Relaxed structures from a DFT study of Sn on Si's site at the perfect screw dislocation in Si (Fd-3m)

They can include metastable forms and reference structures, such as a clean host or a free molecule. Learned potentials proposed many of the starting structures, and made any amorphous part.

The defect in the dipole's cell (Si575Sn, charge -2), relaxed in r2SCAN:
576
Lattice="20.3435 -18.8596 1.9249 19.8426 18.8596 -1.9245 0 0 15.3992" pbc="T T T"
Si 28.89 9.817 -0.953
Si 13.287 8.965 -0.692
Si 26.655 9.078 -0.735
Si 13.28 6.61 -0.626
Si 15.508 9.77 -0.555
Si 24.416 13.009 -0.577
Si 17.763 5.875 -0.464
Si 24.437 5.927 -0.533
Si 19.982 6.682 -0.453
Si 19.976 9.038 -0.495
Si 22.198 9.844 -0.537
Si 15.511 12.127 -0.524
Si 22.194 12.202 -0.487
Si 17.729 12.932 -0.447
Si 17.79 3.521 -0.323
Si 17.712 15.287 -0.315
Si 19.922 16.104 -0.293
Si 13.567 -0.452 0.05
Si 15.732 0.364 -0.029
Si 39.061 0.385 0.014
Si 19.851 18.455 -0.04
Si 5.595 0.445 0.083
Si 28.788 0.525 0.304
Si 24.603 -3.516 0.365
Si 13.503 -2.81 0.362
Si 5.481 2.788 0.363
Si 34.52 3.471 0.398
Si 26.809 -2.706 0.483
Si 32.302 2.646 0.525
Si 11.317 -3.697 0.647
Si 7.714 3.51 0.611
Si 11.305 -6.017 0.721
Si 7.708 5.885 0.703
Si 29.142 -6.675 0.823
Si 30.015 6.672 0.852
Si 30.02 9.031 0.925
Si 9.054 -6.685 1.044
Si 9.924 6.653 1.048
Si 9.926 9.018 0.965
Si 31.432 -3.589 1.124
Si 31.374 -5.94 1.155
Si 27.743 3.697 1.237
Si 27.76 6.013 1.167
Si 12.162 9.763 1.189
Si 25.547 9.85 1.239
Si 12.201 2.681 1.349
Si 14.41 5.844 1.344
Si 25.547 12.214 1.3
Si 6.767 -2.662 1.376
Si 16.633 6.644 1.437
Si 23.323 6.707 1.403
Si 16.629 9 1.387
Si 23.32 9.064 1.371
Si 18.85 9.805 1.429
Si 14.389 12.909 1.391
Si 4.55 -3.487 1.499
Si 33.62 -2.81 1.504
Si 25.562 2.797 1.526
Si 14.423 3.487 1.491
Si 21.104 5.902 1.479
Si 18.845 12.16 1.472
Si 21.062 12.967 1.461
Si 10.282 -0.548 1.605
Si 18.913 2.735 1.635
Si 21.125 3.546 1.612
Si 21.037 15.321 1.603
Si 33.466 -0.466 1.821
Si 25.497 0.438 1.839
Si 23.332 -0.382 1.912
Si 2.198 0.418 1.91
Si 12.401 0.357 1.884
Si 18.986 0.385 1.902
Si 35.694 0.356 1.917
Si 16.779 -0.432 1.953
Si 6.672 -0.338 2.031
Si 19.153 -16.124 2.188
Si 21.363 -15.308 2.208
Si 21.271 -3.541 2.204
Si 16.829 -2.784 2.186
Si 23.481 -2.726 2.245
Si 21.34 -12.955 2.337
Si 19.085 -6.702 2.339
Si 21.303 -5.896 2.346
Si 14.617 -3.588 2.292
Si 35.652 2.703 2.274
Si 4.355 3.577 2.289
Si 16.876 -12.22 2.38
Si 23.557 -12.155 2.41
Si 16.871 -9.862 2.429
Si 23.553 -9.801 2.439
Si 19.092 -9.058 2.383
Si 14.63 -5.943 2.423
Si 14.653 -13.025 2.472
Si 25.769 -6.655 2.503
Si 27.876 -3.541 2.506
Si 10.154 -2.77 2.516
Si 12.411 -9.087 2.627
Si 25.771 -9.003 2.574
Si 12.415 -6.739 2.633
Si 31.153 3.485 2.57
Si 27.997 -5.89 2.681
Si 8.811 2.868 2.657
Si 31.151 5.849 2.704
Si 28.785 0.598 2.837
Si 8.706 0.561 2.933
Si 28.893 9.829 2.903
Si 7.935 -5.866 3.034
Si 11.058 5.851 3.041
Si 32.514 -6.744 3.105
Si 28.891 2.899 3.084
Si 26.663 9.073 3.144
Si 7.946 -3.497 3.155
Sn 30.24 -2.739 3.202
Si 11.06 3.485 3.185
Si 13.284 6.634 3.228
Si 26.662 6.716 3.157
Si 13.28 8.997 3.164
Si 24.439 5.931 3.326
Si 15.508 9.778 3.296
Si 22.195 9.837 3.31
Si 15.505 12.134 3.329
Si 24.413 12.999 3.262
Si 34.72 -3.597 3.444
Si 17.757 5.867 3.384
Si 19.977 6.675 3.394
Si 19.974 9.032 3.352
Si 22.192 12.194 3.36
Si 17.724 12.939 3.405
Si 36.932 -2.787 3.549
Si 3.402 -2.717 3.48
Si 15.562 2.697 3.472
Si 17.778 3.511 3.522
Si 24.453 3.576 3.452
Si 17.703 15.295 3.539
Si 22.243 2.766 3.558
Si 19.914 16.108 3.56
Si 26.759 -0.341 3.712
Si 3.242 -0.378 3.825
Si 36.874 -0.433 3.79
Si 15.604 0.356 3.828
Si 22.289 0.415 3.827
Si 39.081 0.385 3.839
Si 19.832 18.457 3.834
Si 13.379 -0.459 3.93
Si 20.099 -0.403 3.855
Si 5.406 0.44 3.902
Si 32.52 0.389 3.881
Si 22.489 -16.093 4.107
Si 18.027 -15.346 4.146
Si 17.947 -3.57 4.125
Si 20.157 -2.755 4.101
Si 24.61 -3.487 4.242
Si 13.489 -2.803 4.211
Si 30.373 -0.375 4.249
Si 5.467 2.797 4.215
Si 18.002 -12.989 4.284
Si 24.683 -12.93 4.338
Si 20.222 -12.181 4.272
Si 20.216 -9.824 4.311
Si 22.438 -9.02 4.35
Si 15.752 -6.726 4.336
Si 22.434 -6.66 4.297
Si 17.97 -5.924 4.258
Si 26.825 -2.672 4.343
Si 34.532 3.508 4.259
Si 13.537 -12.238 4.442
Si 15.754 -9.082 4.369
Si 24.656 -5.852 4.387
Si 32.318 2.707 4.406
Si 26.908 -12.151 4.507
Si 13.535 -9.885 4.506
Si 26.91 -9.796 4.515
Si 11.257 -3.524 4.462
Si 7.653 3.683 4.497
Si 11.265 -5.899 4.558
Si 7.668 6.002 4.568
Si 29.146 -6.677 4.681
Si 30.02 6.653 4.695
Si 29.14 -9.039 4.759
Si 9.931 9.027 4.817
Si 30.018 9.016 4.769
Si 9.05 -6.668 4.902
Si 9.92 6.667 4.894
Si 31.41 -6.046 5.034
Si 27.802 5.89 5.039
Si 27.807 3.517 5.138
Si 12.166 9.76 5.075
Si 25.533 9.871 5.087
Si 31.5 -3.743 5.212
Si 6.776 -2.695 5.195
Si 12.211 2.65 5.226
Si 14.409 5.831 5.19
Si 16.63 8.998 5.235
Si 23.315 9.065 5.221
Si 25.533 12.224 5.152
Si 4.556 -3.504 5.336
Si 14.431 3.469 5.344
Si 21.097 5.905 5.328
Si 16.632 6.639 5.286
Si 23.315 6.708 5.254
Si 18.853 9.804 5.277
Si 18.85 12.161 5.318
Si 14.391 12.908 5.253
Si 21.07 12.971 5.308
Si 33.65 -2.814 5.404
Si 25.577 2.785 5.379
Si 21.048 15.327 5.447
Si 8.689 0.534 5.455
Si 18.905 2.735 5.48
Si 21.116 3.55 5.459
Si 33.668 -0.452 5.711
Si 6.571 -0.372 5.736
Si 18.965 0.384 5.727
Si 25.684 0.44 5.659
Si 16.775 -0.436 5.756
Si 23.458 -0.375 5.758
Si 2.196 0.416 5.808
Si 35.833 0.364 5.777
Si 12.299 0.325 5.877
Si 19.161 -16.125 6.033
Si 16.822 -2.786 6.026
Si 21.372 -15.313 6.054
Si 14.612 -3.594 6.137
Si 21.275 -3.531 6.063
Si 23.486 -2.717 6.114
Si 35.675 2.706 6.117
Si 4.353 3.577 6.145
Si 21.349 -12.957 6.185
Si 16.885 -12.203 6.233
Si 19.097 -9.047 6.236
Si 19.09 -6.693 6.193
Si 21.309 -5.887 6.199
Si 14.666 -13 6.333
Si 23.568 -12.153 6.26
Si 16.877 -9.849 6.281
Si 23.563 -9.797 6.288
Si 25.785 -6.652 6.349
Si 14.629 -5.948 6.264
Si 12.405 -9.087 6.45
Si 25.791 -9.015 6.417
Si 12.405 -6.73 6.436
Si 28.012 -3.501 6.38
Si 8.818 2.755 6.364
Si 31.13 3.485 6.447
Si 28.011 -5.866 6.536
Si 10.161 -2.88 6.507
Si 31.135 5.853 6.564
Si 30.373 -0.558 6.716
Si 28.89 9.815 6.747
Si 10.266 -0.573 6.783
Si 7.919 -5.862 6.892
Si 11.042 5.844 6.883
Si 32.514 -6.751 7.013
Si 7.915 -3.498 7.033
Si 30.259 -2.875 6.953
Si 11.027 3.477 7.006
Si 26.652 6.728 6.962
Si 13.292 8.953 7.012
Si 26.656 9.075 6.968
Si 28.918 2.758 7.081
Si 13.282 6.601 7.076
Si 15.51 9.767 7.147
Si 24.417 13.009 7.122
Si 17.764 5.874 7.235
Si 24.438 5.925 7.167
Si 19.982 6.681 7.246
Si 19.977 9.037 7.204
Si 22.198 9.843 7.162
Si 15.513 12.125 7.179
Si 22.195 12.201 7.212
Si 34.748 -3.598 7.322
Si 3.421 -2.719 7.321
Si 15.579 2.703 7.33
Si 24.448 3.57 7.297
Si 17.731 12.93 7.254
Si 36.948 -2.784 7.421
Si 22.235 2.766 7.4
Si 17.789 3.521 7.376
Si 17.723 15.286 7.392
Si 19.929 16.105 7.409
Si 32.413 0.33 7.591
Si 22.284 0.413 7.632
Si 13.566 -0.452 7.749
Si 3.371 -0.376 7.682
Si 20.077 -0.404 7.682
Si 26.666 -0.374 7.704
Si 36.879 -0.434 7.69
Si 15.732 0.363 7.67
Si 39.066 0.388 7.714
Si 19.855 18.456 7.66
Si 5.594 0.445 7.782
Si 20.145 -2.754 7.95
Si 22.484 -16.09 7.968
Si 18.041 -15.336 7.993
Si 17.935 -3.565 7.974
Si 28.779 0.541 8.014
Si 18.011 -12.982 8.132
Si 20.229 -12.177 8.118
Si 22.435 -6.664 8.145
Si 17.962 -5.921 8.107
Si 24.642 -3.507 8.084
Si 13.501 -2.811 8.061
Si 5.481 2.788 8.062
Si 34.527 3.476 8.099
Si 24.686 -12.928 8.197
Si 20.221 -9.822 8.158
Si 15.749 -9.08 8.221
Si 22.442 -9.019 8.198
Si 15.743 -6.723 8.187
Si 24.658 -5.865 8.234
Si 26.866 -2.701 8.218
Si 32.309 2.655 8.229
Si 13.524 -12.226 8.297
Si 11.316 -3.699 8.347
Si 7.713 3.509 8.31
Si 26.903 -12.13 8.404
Si 13.521 -9.863 8.355
Si 26.909 -9.779 8.391
Si 11.304 -6.018 8.421
Si 7.708 5.884 8.402
Si 29.148 -6.668 8.528
Si 29.146 -9.033 8.612
Si 30.015 6.671 8.553
Si 30.02 9.03 8.625
Si 9.054 -6.686 8.744
Si 9.924 6.651 8.747
Si 9.927 9.015 8.663
Si 31.364 -5.9 8.879
Si 27.751 3.685 8.948
Si 27.763 6.004 8.873
Si 12.164 9.757 8.886
Si 25.547 9.85 8.94
Si 31.359 -3.52 8.982
Si 12.201 2.679 9.049
Si 14.413 5.836 9.043
Si 25.547 12.214 9
Si 6.768 -2.662 9.075
Si 16.634 6.642 9.136
Si 23.323 6.706 9.102
Si 16.632 8.998 9.086
Si 23.32 9.063 9.07
Si 18.852 9.803 9.129
Si 14.387 12.908 9.09
Si 4.552 -3.488 9.196
Si 33.596 -2.805 9.232
Si 25.565 2.793 9.226
Si 14.424 3.481 9.191
Si 21.104 5.902 9.179
Si 18.848 12.158 9.171
Si 21.065 12.967 9.16
Si 10.281 -0.549 9.304
Si 18.912 2.735 9.334
Si 21.124 3.546 9.312
Si 21.046 15.32 9.302
Si 33.488 -0.462 9.529
Si 25.498 0.433 9.538
Si 23.333 -0.383 9.613
Si 2.2 0.418 9.61
Si 12.401 0.355 9.583
Si 18.984 0.385 9.601
Si 35.709 0.36 9.619
Si 16.778 -0.432 9.653
Si 6.672 -0.338 9.73
Si 19.156 -16.12 9.889
Si 21.366 -15.304 9.908
Si 21.275 -3.541 9.903
Si 16.823 -2.784 9.885
Si 23.487 -2.726 9.945
Si 21.344 -12.949 10.037
Si 19.085 -6.7 10.038
Si 21.304 -5.895 10.046
Si 14.613 -3.589 9.992
Si 35.654 2.704 9.975
Si 4.356 3.577 9.989
Si 16.879 -12.217 10.08
Si 23.563 -12.146 10.11
Si 16.872 -9.86 10.129
Si 23.564 -9.789 10.139
Si 19.094 -9.056 10.083
Si 14.628 -5.943 10.123
Si 14.656 -13.021 10.173
Si 25.79 -6.629 10.205
Si 10.153 -2.771 10.215
Si 12.411 -9.088 10.327
Si 25.785 -8.985 10.273
Si 12.413 -6.739 10.334
Si 28.041 -3.494 10.264
Si 31.155 3.484 10.269
Si 28.027 -5.863 10.391
Si 8.811 2.867 10.356
Si 31.15 5.848 10.405
Si 28.796 0.565 10.521
Si 8.706 0.561 10.633
Si 28.893 9.829 10.603
Si 7.935 -5.866 10.734
Si 11.059 5.849 10.74
Si 32.514 -6.751 10.799
Si 28.905 2.87 10.791
Si 26.663 9.072 10.844
Si 7.946 -3.497 10.854
Si 30.25 -2.767 10.913
Si 11.06 3.483 10.884
Si 13.286 6.627 10.925
Si 26.662 6.715 10.858
Si 13.285 8.986 10.855
Si 24.439 5.93 11.025
Si 15.51 9.776 10.994
Si 22.195 9.837 11.01
Si 15.508 12.132 11.025
Si 24.413 13 10.962
Si 34.726 -3.596 11.146
Si 17.757 5.867 11.084
Si 19.977 6.675 11.094
Si 19.974 9.031 11.052
Si 22.193 12.194 11.06
Si 17.727 12.937 11.102
Si 36.938 -2.787 11.25
Si 3.408 -2.716 11.178
Si 15.562 2.696 11.174
Si 17.778 3.511 11.222
Si 24.453 3.576 11.15
Si 17.715 15.294 11.232
Si 22.242 2.766 11.257
Si 19.922 16.107 11.257
Si 26.762 -0.341 11.413
Si 3.243 -0.377 11.525
Si 36.881 -0.434 11.492
Si 15.604 0.355 11.529
Si 22.288 0.416 11.526
Si 39.085 0.385 11.54
Si 19.834 18.456 11.535
Si 13.378 -0.459 11.63
Si 20.098 -0.403 11.554
Si 5.407 0.44 11.602
Si 32.5 0.355 11.568
Si 22.49 -16.092 11.807
Si 18.028 -15.344 11.847
Si 17.943 -3.571 11.822
Si 20.152 -2.755 11.795
Si 30.378 -0.548 11.837
Si 24.632 -3.491 11.929
Si 13.487 -2.802 11.911
Si 5.467 2.797 11.914
Si 18.003 -12.988 11.984
Si 24.684 -12.93 12.037
Si 20.223 -12.18 11.972
Si 20.217 -9.823 12.01
Si 22.44 -9.019 12.049
Si 15.751 -6.727 12.035
Si 22.435 -6.66 11.994
Si 17.969 -5.925 11.956
Si 26.852 -2.671 12.043
Si 34.516 3.487 11.96
Si 13.536 -12.24 12.143
Si 15.753 -9.083 12.069
Si 24.658 -5.854 12.086
Si 32.295 2.679 12.105
Si 26.908 -12.151 12.205
Si 13.535 -9.887 12.207
Si 26.91 -9.797 12.214
Si 11.256 -3.524 12.162
Si 7.653 3.683 12.196
Si 11.264 -5.899 12.258
Si 7.668 6.001 12.267
Si 29.149 -6.688 12.379
Si 30.018 6.653 12.395
Si 29.141 -9.047 12.459
Si 9.93 9.022 12.515
Si 30.018 9.016 12.469
Si 9.049 -6.668 12.602
Si 9.92 6.665 12.593
Si 31.403 -6.027 12.708
Si 27.803 5.885 12.738
Si 31.424 -3.706 12.754
Si 27.81 3.51 12.836
Si 12.166 9.758 12.755
Si 25.532 9.874 12.785
Si 6.777 -2.694 12.896
Si 12.211 2.651 12.927
Si 14.409 5.832 12.891
Si 16.63 8.998 12.934
Si 23.315 9.065 12.921
Si 25.533 12.226 12.852
Si 14.392 12.907 12.946
Si 4.558 -3.503 13.036
Si 14.431 3.47 13.045
Si 21.097 5.905 13.028
Si 16.632 6.639 12.986
Si 23.314 6.709 12.953
Si 18.853 9.804 12.977
Si 18.85 12.161 13.018
Si 21.07 12.971 13.008
Si 33.61 -2.818 13.075
Si 25.577 2.787 13.077
Si 21.048 15.327 13.148
Si 8.69 0.535 13.155
Si 18.904 2.736 13.18
Si 21.116 3.551 13.158
Si 33.664 -0.461 13.399
Si 6.571 -0.371 13.436
Si 18.965 0.384 13.427
Si 25.684 0.443 13.358
Si 16.775 -0.435 13.456
Si 23.458 -0.375 13.455
Si 2.197 0.416 13.509
Si 35.829 0.359 13.473
Si 12.3 0.325 13.577
Si 19.161 -16.126 13.734
Si 16.822 -2.785 13.725
Si 21.372 -15.314 13.754
Si 14.612 -3.594 13.836
Si 21.271 -3.534 13.75
Si 23.482 -2.72 13.791
Si 35.67 2.699 13.817
Si 4.353 3.575 13.845
Si 21.348 -12.958 13.885
Si 16.878 -12.213 13.933
Si 19.094 -9.052 13.935
Si 19.087 -6.696 13.891
Si 21.306 -5.89 13.896
Si 14.657 -13.015 14.033
Si 23.567 -12.155 13.959
Si 16.873 -9.856 13.98
Si 23.561 -9.8 13.987
Si 25.782 -6.658 14.047
Si 14.628 -5.948 13.964
Si 12.405 -9.088 14.15
Si 25.789 -9.02 14.116
Si 12.405 -6.73 14.136
Si 28.002 -3.509 14.079
Si 8.818 2.757 14.064
Si 31.122 3.481 14.145
Si 28.007 -5.875 14.23
Si 10.162 -2.879 14.208
Si 31.133 5.85 14.263
Si 30.363 -0.578 14.362
Si 10.266 -0.572 14.483
Si 7.919 -5.861 14.592
Si 30.26 -2.892 14.574
Si 11.042 5.846 14.584
Si 32.518 -6.754 14.683
Si 7.916 -3.497 14.734
Si 11.028 3.478 14.706
Si 26.65 6.732 14.656
Si 28.913 2.75 14.782
Si 34.747 -3.597 14.988
Si 3.422 -2.719 15.022
Si 15.579 2.706 15.031
Si 24.447 3.572 14.995
Si 36.948 -2.785 15.1
Si 22.235 2.766 15.098
Si 32.397 0.32 15.269
Si 22.284 0.413 15.33
Si 3.371 -0.376 15.383
Si 20.078 -0.404 15.381
Si 26.662 -0.369 15.404
Si 36.872 -0.437 15.388
Si 20.149 -2.755 15.645
Si 22.485 -16.091 15.668
Si 18.036 -15.34 15.692
Si 17.938 -3.566 15.671
Si 18.007 -12.987 15.831
Si 20.225 -12.182 15.817
Si 22.428 -6.67 15.843
Si 17.963 -5.922 15.806
Si 24.685 -12.93 15.896
Si 20.216 -9.827 15.857
Si 15.748 -9.082 15.92
Si 22.436 -9.026 15.896
Si 15.743 -6.725 15.886
Si 24.649 -5.874 15.93
Si 13.521 -12.23 15.996
Si 26.902 -12.133 16.103
Si 13.52 -9.865 16.054
Si 26.906 -9.783 16.092
Si 29.143 -9.038 16.311
